Relaxed crystal structures

La2PoO2 (I4/mmm), relaxed in r2SCAN:
{"group": "I4/mmm", "cell": {"a": 4.17, "c": 13.308}, "sites": [["La", "4e", 0, 0, 0.3383], ["O", "4d", 0, 0.5, 0.25], ["Po", "2a", 0, 0, 0]]}
